Relaxed structures from a DFT study of AlEt3 adsorbed on bare Si0.5Ge0.5(100), with buckled dimers (p(2×2))

They can include metastable forms and reference structures, such as a clean host or a free molecule. Learned potentials proposed many of the starting structures, and made any amorphous part.

A slab (AlC6Ge28H31Si28), relaxed in r2SCAN+rVV10 with the first 32 atoms held:
94
Lattice="11.0667 0 0 0 11.0667 0 0 0 31" pbc="T T F"
H 3.598 0.842 5.015
H 9.121 0.841 5.006
H 4.704 1.916 5.021
H 10.257 1.954 5.036
H 0.807 3.582 5.037
H 6.372 3.599 5.017
H 1.93 4.685 5.029
H 7.483 4.721 5.046
H 9.133 6.326 5.044
H 3.584 6.371 5
H 4.724 7.489 5.036
H 10.237 7.505 5.044
H 0.831 9.102 5.049
H 6.342 9.119 5.042
H 1.928 10.234 5.017
H 7.467 10.225 5.018
Ge 2.767 0 5.959
Ge 8.3 0 5.959
Si 0 2.767 5.959
Ge 5.533 2.767 5.959
Ge 2.767 5.533 5.959
Si 8.3 5.533 5.959
Si 0 8.3 5.959
Si 5.533 8.3 5.959
Si 1.383 1.383 7.343
Ge 6.917 1.383 7.343
Si 4.15 4.15 7.343
Ge 9.683 4.15 7.343
Si 1.383 6.917 7.343
Si 6.917 6.917 7.343
Ge 4.15 9.683 7.343
Ge 9.683 9.683 7.343
Si 2.711 2.823 8.673
Si 0.048 5.52 8.702
Ge 5.542 5.529 8.715
Ge 2.766 8.26 8.745
Si 8.242 8.322 8.686
Si 5.537 11.06 8.718
Ge 0.01 0.027 8.768
Ge 8.349 2.719 8.785
Ge 4.094 1.401 9.984
Si 6.947 4.15 10.038
Ge 9.647 6.911 9.97
Si 1.357 4.141 10.142
Si 1.422 9.684 10.069
Si 9.735 1.379 10.236
Ge 4.178 6.903 10.226
Ge 6.889 9.682 10.173
Si 8.286 5.533 11.341
Ge 5.537 2.793 11.363
Ge 11.044 8.313 11.393
Si 2.778 11.051 11.384
Ge 8.326 0.004 11.64
Si 0.052 2.752 11.58
Ge 2.747 5.479 11.627
Si 5.527 8.313 11.64
Si 7.011 6.868 12.814
Si 1.516 1.354 12.871
Ge 6.92 1.548 12.946
Ge 9.587 4.148 12.87
Si 4.048 9.729 12.876
Ge 4.11 3.972 13.019
Ge 1.452 7.066 13.008
Si 9.674 9.57 12.965
Si 0.686 10.383 13.63
Si 6.196 4.861 13.733
Si 10.435 6.207 13.666
Si 4.892 0.637 13.8
Ge 8.711 7.788 14.308
Ge 7.892 3.248 14.54
Ge 2.39 8.852 14.504
Ge 3.135 2.228 14.566
H 7.123 10.533 15.12
H 5.598 8.486 15.398
H 5.746 5.804 15.533
H 5.422 10.992 15.467
C 6.355 10.434 15.891
C 6.038 9.023 16.25
C 5.836 5.637 16.642
H 10.877 8.074 16.645
H 6.628 0.004 16.735
Al 7.703 7.967 16.712
H 5.61 4.58 16.812
H 7.969 5.381 16.83
H 5.009 6.233 17.037
H 5.313 8.966 17.067
C 7.196 6.088 17.157
H 9.274 9.89 17.373
C 10.494 8.128 17.671
C 9.147 8.858 17.727
H 10.41 7.097 18.029
H 7.188 6.005 18.253
H 0.203 8.614 18.27
H 8.828 8.953 18.775

A slab (AlC6Ge28H31Si28), relaxed in r2SCAN+rVV10 with the first 32 atoms held:
94
Lattice="11.0667 0 0 0 11.0667 0 0 0 31" pbc="T T F"
H 3.598 0.842 5.015
H 9.121 0.841 5.006
H 4.704 1.916 5.021
H 10.257 1.954 5.036
H 0.807 3.582 5.037
H 6.372 3.599 5.017
H 1.93 4.685 5.029
H 7.483 4.721 5.046
H 9.133 6.326 5.044
H 3.584 6.371 5
H 4.724 7.489 5.036
H 10.237 7.505 5.044
H 0.831 9.102 5.049
H 6.342 9.119 5.042
H 1.928 10.234 5.017
H 7.467 10.225 5.018
Ge 2.767 0 5.959
Ge 8.3 0 5.959
Si 0 2.767 5.959
Ge 5.533 2.767 5.959
Ge 2.767 5.533 5.959
Si 8.3 5.533 5.959
Si 0 8.3 5.959
Si 5.533 8.3 5.959
Si 1.383 1.383 7.343
Ge 6.917 1.383 7.343
Si 4.15 4.15 7.343
Ge 9.683 4.15 7.343
Si 1.383 6.917 7.343
Si 6.917 6.917 7.343
Ge 4.15 9.683 7.343
Ge 9.683 9.683 7.343
Si 2.712 2.825 8.672
Si 0.047 5.519 8.701
Ge 5.547 5.521 8.721
Ge 2.769 8.256 8.741
Si 8.243 8.322 8.686
Si 5.537 11.065 8.721
Ge 0.004 0.03 8.761
Ge 8.348 2.719 8.787
Ge 4.105 1.422 9.992
Ge 9.655 6.916 9.969
Si 1.424 9.693 10.047
Si 1.352 4.136 10.141
Si 6.96 4.151 10.056
Si 9.729 1.376 10.235
Ge 4.179 6.895 10.226
Ge 6.888 9.681 10.172
Ge 5.569 2.784 11.407
Si 8.296 5.548 11.352
Ge 0.002 8.316 11.375
Si 2.771 11.061 11.358
Si 0.046 2.744 11.58
Ge 2.743 5.469 11.624
Si 5.524 8.312 11.636
Ge 8.331 11.058 11.644
Si 6.988 6.857 12.829
Si 4.024 9.731 12.837
Si 1.497 1.325 12.861
Ge 9.585 4.139 12.876
Si 9.674 9.538 12.944
Ge 6.93 1.504 12.999
Ge 1.45 7.06 12.994
Ge 4.069 3.959 13.052
Si 0.674 10.351 13.629
Si 6.183 4.814 13.666
Si 10.436 6.194 13.668
Si 4.878 0.603 13.819
Ge 8.709 7.769 14.306
Ge 7.878 3.259 14.548
Ge 2.403 8.836 14.49
Ge 3.106 2.19 14.57
H 5.984 9.375 15.055
H 8.054 10.837 15.434
H 5.522 0 15.453
C 6.073 10.11 15.858
H 6.753 5.941 16.136
H 0.167 7.183 16.345
C 7.474 10.403 16.259
H 5.574 7.23 16.354
H 10.794 9.671 16.592
Al 8.425 8.671 16.742
H 5.411 9.816 16.676
C 6.262 6.568 16.891
H 7.522 0.038 17.098
C 0.095 7.667 17.328
C 10.319 8.942 17.265
H 5.649 5.899 17.504
C 7.306 7.343 17.705
H 1.123 7.848 17.657
H 10.727 6.928 18.008
H 7.966 6.625 18.209
H 10.32 9.429 18.25
H 6.798 7.878 18.52

A slab (AlC6Ge28H31Si28), relaxed in r2SCAN+rVV10 with the first 32 atoms held:
94
Lattice="11.0667 0 0 0 11.0667 0 0 0 31" pbc="T T F"
H 3.598 0.842 5.015
H 9.121 0.841 5.006
H 4.704 1.916 5.021
H 10.257 1.954 5.036
H 0.807 3.582 5.037
H 6.372 3.599 5.017
H 1.93 4.685 5.029
H 7.483 4.721 5.046
H 9.133 6.326 5.044
H 3.584 6.371 5
H 4.724 7.489 5.036
H 10.237 7.505 5.044
H 0.831 9.102 5.049
H 6.342 9.119 5.042
H 1.928 10.234 5.017
H 7.467 10.225 5.018
Ge 2.767 0 5.959
Ge 8.3 0 5.959
Si 0 2.767 5.959
Ge 5.533 2.767 5.959
Ge 2.767 5.533 5.959
Si 8.3 5.533 5.959
Si 0 8.3 5.959
Si 5.533 8.3 5.959
Si 1.383 1.383 7.343
Ge 6.917 1.383 7.343
Si 4.15 4.15 7.343
Ge 9.683 4.15 7.343
Si 1.383 6.917 7.343
Si 6.917 6.917 7.343
Ge 4.15 9.683 7.343
Ge 9.683 9.683 7.343
Si 2.712 2.825 8.671
Si 0.045 5.524 8.7
Ge 5.548 5.513 8.726
Ge 2.771 8.257 8.74
Si 8.245 8.322 8.687
Si 5.539 11.056 8.716
Ge 0.001 0.038 8.763
Ge 8.348 2.719 8.789
Ge 4.098 1.4 9.978
Ge 9.639 6.903 9.975
Si 1.408 9.682 10.041
Si 1.355 4.146 10.135
Si 6.948 4.127 10.068
Si 9.732 1.387 10.245
Ge 4.187 6.905 10.224
Ge 6.898 9.69 10.174
Si 2.753 11.055 11.347
Ge 5.515 2.765 11.407
Si 8.278 5.537 11.359
Ge 11.044 8.326 11.375
Si 0.037 2.782 11.582
Ge 2.745 5.483 11.613
Si 5.561 8.299 11.633
Ge 8.334 0.005 11.659
Si 1.512 1.377 12.842
Si 7.054 6.885 12.847
Si 4.09 9.761 12.808
Ge 9.599 4.197 12.897
Ge 6.981 1.551 13.045
Ge 4.122 4.004 13.01
Ge 1.417 7.047 12.968
Si 9.643 9.524 12.975
Si 0.612 10.443 13.612
Si 4.862 0.72 13.671
Si 10.365 6.302 13.681
Si 6.166 4.939 13.826
Ge 2.367 8.91 14.3
Ge 3.135 2.243 14.533
Ge 8.66 7.851 14.489
Ge 7.911 3.312 14.597
H 5.08 7.253 15.024
H 5.51 5.563 15.459
H 2.989 5.856 15.519
C 5 6.547 15.853
H 4.548 10.699 15.988
C 3.604 6.306 16.308
H 5.657 9.358 16.26
H 10.997 9.6 16.309
H 5.695 6.851 16.639
H 0.326 7.143 16.782
Al 2.723 8.086 16.753
C 5.011 10.079 16.771
H 3.565 5.64 17.175
C 0.034 9.216 17.334
H 5.662 10.745 17.346
C 0.843 7.918 17.364
C 3.928 9.407 17.622
H 10.084 9.097 17.72
H 0.514 10.008 17.916
H 3.315 10.184 18.094
H 0.868 7.529 18.392
H 4.413 8.886 18.461

A slab (AlC6Ge28H31Si28), relaxed in r2SCAN+rVV10 with the first 32 atoms held:
94
Lattice="11.0667 0 0 0 11.0667 0 0 0 31" pbc="T T F"
H 3.598 0.842 5.015
H 9.121 0.841 5.006
H 4.704 1.916 5.021
H 10.257 1.954 5.036
H 0.807 3.582 5.037
H 6.372 3.599 5.017
H 1.93 4.685 5.029
H 7.483 4.721 5.046
H 9.133 6.326 5.044
H 3.584 6.371 5
H 4.724 7.489 5.036
H 10.237 7.505 5.044
H 0.831 9.102 5.049
H 6.342 9.119 5.042
H 1.928 10.234 5.017
H 7.467 10.225 5.018
Ge 2.767 0 5.959
Ge 8.3 0 5.959
Si 0 2.767 5.959
Ge 5.533 2.767 5.959
Ge 2.767 5.533 5.959
Si 8.3 5.533 5.959
Si 0 8.3 5.959
Si 5.533 8.3 5.959
Si 1.383 1.383 7.343
Ge 6.917 1.383 7.343
Si 4.15 4.15 7.343
Ge 9.683 4.15 7.343
Si 1.383 6.917 7.343
Si 6.917 6.917 7.343
Ge 4.15 9.683 7.343
Ge 9.683 9.683 7.343
Si 2.71 2.824 8.675
Si 0.042 5.525 8.706
Ge 5.543 5.516 8.722
Ge 2.771 8.255 8.742
Si 8.241 8.321 8.685
Si 5.542 11.057 8.716
Ge 0.008 0.042 8.757
Ge 8.349 2.72 8.79
Ge 4.107 1.406 9.982
Ge 9.651 6.929 9.976
Si 1.422 9.7 10.036
Si 1.35 4.138 10.143
Si 6.966 4.157 10.058
Si 9.736 1.381 10.241
Ge 4.177 6.887 10.229
Ge 6.884 9.675 10.176
Ge 5.558 2.771 11.392
Si 8.294 5.549 11.358
Ge 0.014 8.339 11.361
Si 2.781 11.053 11.361
Si 0.033 2.769 11.595
Ge 2.717 5.487 11.633
Si 5.541 8.278 11.641
Ge 8.36 11.032 11.638
Si 1.493 1.322 12.842
Ge 9.584 4.213 12.868
Si 7.037 6.88 12.871
Ge 1.332 7.051 12.943
Si 4.028 9.668 12.855
Ge 6.979 1.486 13.006
Ge 4.091 3.972 13.027
Si 9.642 9.485 12.972
Si 4.876 0.614 13.623
Si 6.21 4.83 13.644
Si 0.637 10.344 13.581
Si 10.434 6.163 13.999
Ge 2.329 8.819 14.446
Ge 3.186 2.122 14.488
Ge 7.89 3.278 14.509
Ge 8.656 7.832 14.493
H 1.521 4.364 14.874
H 0.046 3.481 15.352
H 3.254 6.082 15.548
C 0.748 4.265 15.636
C 11.049 5.585 15.81
H 0.58 6.5 15.995
H 3.891 4.683 16.41
H 10.125 5.529 16.393
H 1.308 3.785 16.495
C 3.699 5.756 16.492
H 4.665 6.263 16.567
Al 1.023 5.305 17.646
H 9.621 3.325 17.708
C 2.798 6.092 17.691
H 2.682 7.182 17.763
H 8.921 4.851 18.217
C 9.558 4.025 18.544
H 3.281 5.789 18.627
C 10.937 4.517 19
H 9.027 3.513 19.35
H 0.442 3.686 19.434
H 10.833 5.236 19.821

A slab (AlC6Ge28H31Si28), relaxed in r2SCAN+rVV10 with the first 32 atoms held:
94
Lattice="11.0667 0 0 0 11.0667 0 0 0 31" pbc="T T F"
H 3.598 0.842 5.015
H 9.121 0.841 5.006
H 4.704 1.916 5.021
H 10.257 1.954 5.036
H 0.807 3.582 5.037
H 6.372 3.599 5.017
H 1.93 4.685 5.029
H 7.483 4.721 5.046
H 9.133 6.326 5.044
H 3.584 6.371 5
H 4.724 7.489 5.036
H 10.237 7.505 5.044
H 0.831 9.102 5.049
H 6.342 9.119 5.042
H 1.928 10.234 5.017
H 7.467 10.225 5.018
Ge 2.767 0 5.959
Ge 8.3 0 5.959
Si 0 2.767 5.959
Ge 5.533 2.767 5.959
Ge 2.767 5.533 5.959
Si 8.3 5.533 5.959
Si 0 8.3 5.959
Si 5.533 8.3 5.959
Si 1.383 1.383 7.343
Ge 6.917 1.383 7.343
Si 4.15 4.15 7.343
Ge 9.683 4.15 7.343
Si 1.383 6.917 7.343
Si 6.917 6.917 7.343
Ge 4.15 9.683 7.343
Ge 9.683 9.683 7.343
Si 5.534 0 8.721
Si 2.709 2.827 8.68
Si 0.049 5.517 8.698
Ge 5.542 5.515 8.726
Ge 2.767 8.259 8.739
Si 8.245 8.319 8.683
Ge 0.008 0.04 8.761
Ge 8.348 2.717 8.784
Ge 4.1 1.415 10.001
Ge 9.662 6.919 9.96
Si 1.423 9.698 10.044
Si 6.963 4.144 10.056
Si 9.739 1.391 10.238
Si 1.347 4.139 10.153
Ge 4.16 6.885 10.226
Ge 6.885 9.679 10.166
Si 8.326 5.521 11.328
Ge 5.554 2.783 11.423
Ge 0.032 8.301 11.35
Si 2.771 11.056 11.378
Si 0.025 2.774 11.608
Ge 2.701 5.501 11.65
Si 5.52 8.297 11.617
Ge 8.342 11.057 11.626
Si 6.983 6.819 12.768
Si 1.49 1.339 12.864
Ge 9.599 4.228 12.894
Si 9.706 9.54 12.896
Si 4.034 9.687 12.866
Ge 6.98 1.492 13.039
Ge 1.324 7.052 12.992
Ge 4.051 3.984 13.059
Si 4.862 0.645 13.636
Si 6.188 4.787 13.643
Si 0.696 10.351 13.62
Si 10.529 6.065 14.145
Ge 8.732 7.732 14.165
Ge 3.158 2.15 14.527
Ge 7.903 3.287 14.529
Ge 2.368 8.806 14.48
H 5.249 7.366 15.363
H 9.157 0.311 15.451
H 0.608 3.618 15.563
H 1.854 4.862 15.609
C 10.907 5.615 15.944
C 0.915 4.539 16.067
Al 8.037 8.673 16.333
H 9.973 5.282 16.411
H 6.057 6.175 16.379
C 5.489 7.112 16.4
C 9.045 0.297 16.541
H 0.147 6.532 16.46
H 8.039 0.668 16.756
H 9.747 1.036 16.939
H 4.54 6.904 16.902
H 10.321 9.653 16.924
H 1.127 4.288 17.108
C 6.277 8.236 17.081
H 5.68 9.16 17.08
C 9.287 9.958 17.125
H 6.422 8.009 18.145
H 9.183 9.988 18.215

A slab (AlC6Ge28H31Si28), relaxed in r2SCAN+rVV10 with the first 32 atoms held:
94
Lattice="11.0667 0 0 0 11.0667 0 0 0 31" pbc="T T F"
H 3.598 0.842 5.015
H 9.121 0.841 5.006
H 4.704 1.916 5.021
H 10.257 1.954 5.036
H 0.807 3.582 5.037
H 6.372 3.599 5.017
H 1.93 4.685 5.029
H 7.483 4.721 5.046
H 9.133 6.326 5.044
H 3.584 6.371 5
H 4.724 7.489 5.036
H 10.237 7.505 5.044
H 0.831 9.102 5.049
H 6.342 9.119 5.042
H 1.928 10.234 5.017
H 7.467 10.225 5.018
Ge 2.767 0 5.959
Ge 8.3 0 5.959
Si 0 2.767 5.959
Ge 5.533 2.767 5.959
Ge 2.767 5.533 5.959
Si 8.3 5.533 5.959
Si 0 8.3 5.959
Si 5.533 8.3 5.959
Si 1.383 1.383 7.343
Ge 6.917 1.383 7.343
Si 4.15 4.15 7.343
Ge 9.683 4.15 7.343
Si 1.383 6.917 7.343
Si 6.917 6.917 7.343
Ge 4.15 9.683 7.343
Ge 9.683 9.683 7.343
Si 2.707 2.829 8.675
Si 0.047 5.52 8.705
Ge 5.545 5.516 8.723
Ge 2.77 8.256 8.742
Si 8.249 8.316 8.683
Si 5.538 11.063 8.719
Ge 0.005 0.039 8.757
Ge 8.347 2.723 8.789
Ge 4.102 1.418 9.985
Ge 9.657 6.92 9.977
Si 1.418 9.698 10.038
Si 6.965 4.157 10.064
Si 9.74 1.389 10.236
Si 1.351 4.138 10.152
Ge 4.169 6.881 10.229
Ge 6.89 9.672 10.164
Ge 5.556 2.782 11.406
Si 8.32 5.528 11.362
Ge 0.05 8.29 11.362
Si 2.77 11.061 11.353
Si 0.028 2.77 11.604
Ge 2.715 5.49 11.649
Si 5.53 8.295 11.623
Ge 8.347 11.048 11.621
Si 1.497 1.335 12.85
Si 6.975 6.827 12.827
Si 4.026 9.691 12.829
Ge 9.608 4.215 12.903
Si 9.703 9.53 12.908
Ge 6.969 1.487 13.005
Ge 1.349 7.04 12.997
Ge 4.063 3.967 13.058
Si 4.856 0.635 13.62
Si 0.704 10.345 13.605
Si 6.198 4.768 13.671
Si 10.564 6.04 14.152
Ge 8.759 7.684 14.219
Ge 3.155 2.135 14.528
Ge 7.913 3.247 14.524
Ge 2.396 8.806 14.465
H 5.748 9.202 15.273
H 0.582 3.56 15.57
H 1.862 4.769 15.61
H 7.194 0.228 15.805
C 10.938 5.58 15.948
H 0.025 0.459 15.95
Al 8.765 9.342 16.022
C 0.915 4.474 16.07
C 5.83 9.666 16.261
H 9.996 5.277 16.418
H 4.965 10.33 16.379
C 7.165 10.395 16.437
H 0.204 6.488 16.464
H 0.215 9.065 16.554
C 10.868 0.091 16.96
H 5.708 8.861 16.989
C 10.463 9.675 16.95
H 1.122 4.22 17.113
H 10.071 0.733 17.346
H 7.263 10.777 17.461
H 0.694 0.271 17.564
H 10.322 9.333 17.986

A slab (AlC6Ge28H31Si28), relaxed in r2SCAN+rVV10 with the first 32 atoms held:
94
Lattice="11.0667 0 0 0 11.0667 0 0 0 31" pbc="T T F"
H 3.598 0.842 5.015
H 9.121 0.841 5.006
H 4.704 1.916 5.021
H 10.257 1.954 5.036
H 0.807 3.582 5.037
H 6.372 3.599 5.017
H 1.93 4.685 5.029
H 7.483 4.721 5.046
H 9.133 6.326 5.044
H 3.584 6.371 5
H 4.724 7.489 5.036
H 10.237 7.505 5.044
H 0.831 9.102 5.049
H 6.342 9.119 5.042
H 1.928 10.234 5.017
H 7.467 10.225 5.018
Ge 2.767 0 5.959
Ge 8.3 0 5.959
Si 0 2.767 5.959
Ge 5.533 2.767 5.959
Ge 2.767 5.533 5.959
Si 8.3 5.533 5.959
Si 0 8.3 5.959
Si 5.533 8.3 5.959
Si 1.383 1.383 7.343
Ge 6.917 1.383 7.343
Si 4.15 4.15 7.343
Ge 9.683 4.15 7.343
Si 1.383 6.917 7.343
Si 6.917 6.917 7.343
Ge 4.15 9.683 7.343
Ge 9.683 9.683 7.343
Si 5.534 -0.001 8.72
Si 2.709 2.827 8.681
Si 0.051 5.517 8.697
Ge 5.54 5.517 8.727
Ge 2.766 8.26 8.739
Si 8.245 8.319 8.682
Ge 0.01 0.04 8.764
Ge 8.349 2.718 8.783
Ge 4.101 1.413 9.999
Ge 9.665 6.921 9.955
Si 1.426 9.699 10.049
Si 6.964 4.145 10.053
Si 9.74 1.396 10.238
Si 1.348 4.14 10.154
Ge 4.154 6.884 10.228
Ge 6.884 9.677 10.165
Si 8.332 5.52 11.321
Ge 5.552 2.786 11.416
Ge 0.03 8.303 11.351
Si 2.776 11.058 11.384
Si 0.026 2.779 11.612
Si 5.52 8.293 11.616
Ge 8.341 11.058 11.618
Ge 2.695 5.501 11.658
Si 6.993 6.817 12.758
Si 1.494 1.344 12.867
Ge 9.594 4.231 12.898
Si 9.699 9.541 12.89
Si 4.035 9.678 12.875
Ge 6.975 1.491 13.025
Ge 1.308 7.052 13.001
Ge 4.057 3.982 13.056
Si 4.865 0.637 13.642
Si 6.197 4.785 13.64
Si 0.686 10.359 13.615
Si 10.512 6.067 14.169
Ge 8.723 7.751 14.189
Ge 3.165 2.151 14.531
Ge 7.905 3.273 14.527
Ge 2.353 8.811 14.478
H 4.946 6.952 15.215
H 0.627 3.621 15.542
H 8.508 0.224 15.571
H 1.859 4.879 15.587
Al 7.469 8.987 15.923
C 10.909 5.606 15.957
C 0.929 4.54 16.052
H 6.05 6.134 16.324
C 5.284 6.915 16.255
H 9.983 5.26 16.431
C 8.111 10.762 16.447
H 6.221 0.793 16.499
H 0.144 6.52 16.48
H 5.038 9.041 16.574
C 5.817 8.276 16.705
H 4.428 6.583 16.85
H 1.157 4.279 17.088
H 8.987 10.619 17.096
C 7.064 0.562 17.159
H 7.478 1.519 17.487
H 6.001 8.266 17.791
H 6.649 0.061 18.037

The free adsorbate (AlC6H15), relaxed in r2SCAN+rVV10:
22
AlC6H15
Al 0.343 0.285 0.008
C -1.899 -1.753 0.008
C -0.482 -1.43 0.495
H -2.24 -2.737 0.344
H -2.625 -1.02 0.365
H -1.961 -1.748 -1.083
H 0.213 -2.219 0.177
H -0.448 -1.489 1.593
C -2.133 1.731 -0.965
C -0.606 1.783 -0.839
H -2.616 1.644 0.011
H -2.541 2.626 -1.445
H -2.46 0.872 -1.553
H -0.159 1.913 -1.835
H -0.307 2.694 -0.303
C 3.003 -0.733 0.874
C 2.249 0.523 0.421
H 2.54 -1.185 1.754
H 3.008 -1.501 0.096
H 4.047 -0.528 1.128
H 2.75 0.972 -0.447
H 2.324 1.299 1.196
